Relaxed surfaces of Rb3KTe2Pd2O10 (Pmmn)

Miller indices refer to the conventional cell with roughly a = 6.0 Å, b = 7.7 Å, c = 12.0 Å. A slab's termination, or an adsorbate's site, needn't be the most stable one. Unless it was free, the lattice is the bulk crystal's, which may come from another functional.

A (211) slab (8 K, 80 O, 16 Pd, 24 Rb and 16 Te atoms), relaxed in r2SCAN with the first 58 atoms held:
144
Lattice="14.2392 0 0 -5.9234 14.2692 0 0 0 26.6123" pbc="T T F"
Rb -0.835 2.82 11.321
Pd 2.553 2.925 11.273
Te 9.602 2.962 11.256
Rb -3.716 9.908 11.343
Pd -0.469 10.094 11.256
Te 6.717 10.052 11.276
O -1.362 6.002 11.41
O -4.466 12.806 11.576
O 2.796 13.205 11.557
O 5.615 5.73 11.702
O 8.188 1.711 11.835
O 6.052 8.364 12.057
O 8.624 4.345 12.19
O 5.52 11.14 12.335
O -1.457 11.538 12.316
Rb 3.716 0.168 12.549
O 1.362 4.073 12.482
Te 7.523 0.023 12.616
Te 4.637 7.114 12.637
Pd -2.553 7.151 12.619
Rb 0.835 7.255 12.571
Pd -5.454 14.25 12.636
K 8.39 7.002 12.688
Rb 5.526 14.079 12.715
O 7.908 10.171 12.796
O 10.593 2.775 12.905
O 3.75 3.095 12.922
O 0.512 9.977 13.051
O 3.248 5.849 13.222
O 0.91 12.62 13.39
O 3.646 8.492 13.561
O 6.331 1.105 13.69
O -0.512 1.426 13.707
O 10.489 8.298 13.816
Rb -1.368 4.39 13.898
K -4.232 11.468 13.924
Te 2.559 4.177 13.996
Pd 9.612 4.219 13.977
Rb 3.323 11.214 14.041
Pd 6.711 11.319 13.993
Te -0.479 11.356 13.976
O 8.719 0.127 14.131
Rb 6.365 4.033 14.063
O 5.615 6.931 14.296
O -1.362 7.33 14.277
O -4.466 14.124 14.422
O -1.894 10.105 14.555
O 1.894 2.489 14.778
O -1.457 12.739 14.91
O 8.624 5.663 15.036
O 1.362 5.265 15.055
O 5.52 12.467 15.202
Pd 7.529 1.275 15.34
Rb 10.916 1.38 15.291
Te -2.559 8.418 15.336
Rb 7.874 8.562 15.269
Te 0.479 1.238 15.357
Pd 4.627 8.375 15.356
O 0.416 9.221 7.149
Rb 6.46 2.856 7.513
Rb 3.171 9.821 7.494
Rb 11.303 3.081 7.89
K 8.21 10.486 7.902
O 7.882 13.255 8.327
O 10.545 5.756 8.44
O 4.341 7.472 8.375
O 7.094 0.407 8.462
O -1.664 7.487 8.508
Te 2.464 1.718 8.635
Te -0.533 8.892 8.64
O 2.714 12.091 8.826
O 5.692 4.878 8.865
Pd 5.948 8.313 9.04
O -1.149 4.806 9.065
Pd 8.749 1.14 9.183
O -4.216 11.677 9.209
O 2.034 0.064 9.318
O -1.416 10.328 9.415
Rb 5.295 13.084 9.43
O 1.361 2.903 9.561
O 8.576 3.155 9.584
Rb 1.366 5.717 9.59
Rb 8.165 5.98 9.634
K -1.754 12.835 9.742
Pd 4.744 6.172 9.81
O 5.397 10.082 9.807
Pd 1.661 13.285 9.779
O 3.843 1.989 9.875
Te 11.719 5.769 9.851
Te 8.834 12.936 9.874
O 0.615 8.693 10.103
O 7.674 8.891 10.059
O 10.442 1.52 10.284
O 7.477 11.599 10.4
O 11.007 4.127 10.624
O 13.795 0.063 10.866
O 10.624 7.013 10.915
K 5.985 3.048 10.983
Rb 2.933 10.182 11.037
O 3.614 7.388 11.055
O 0.38 14.224 11.144
O 3.778 4.246 15.468
K 4.096 1.152 15.63
Rb 1.225 8.287 15.575
O 0.544 11.082 15.557
O 10.525 4.137 15.746
O 7.773 11.457 15.697
O 13.313 0.073 15.988
O 10.92 6.87 16.213
O -0.361 2.68 16.329
O 3.543 9.776 16.509
O -3.516 9.578 16.554
O 6.238 2.212 16.737
Te 9.563 5.534 16.738
Pd 2.497 5.184 16.834
O -1.239 8.388 16.806
Pd -0.586 12.297 16.802
Te 6.678 12.7 16.761
K 5.912 5.635 16.87
O 1.505 1.046 17.028
Rb -4.007 12.49 16.978
Rb 2.792 12.752 17.022
O 8.72 1.297 17.052
Rb -1.137 5.386 17.183
O 5.574 8.141 17.198
O 8.048 4.136 17.295
Pd 1.333 3.061 17.429
O 8.374 6.792 17.403
O 5.307 13.663 17.547
Pd -1.79 10.157 17.573
O -1.534 13.591 17.747
O 1.444 6.378 17.786
Te 7.617 2.483 17.977
Te 4.691 9.578 17.972
O 2.987 3.793 18.15
O 5.822 10.983 18.104
O -0.183 10.998 18.237
O 7.852 12.714 18.172
O 10.515 5.215 18.286
Rb 13.017 1.119 18.723
K 10.188 7.983 18.711
Rb 3.621 1.345 19.1
Rb 0.987 8.648 19.118
O 3.742 9.248 19.463
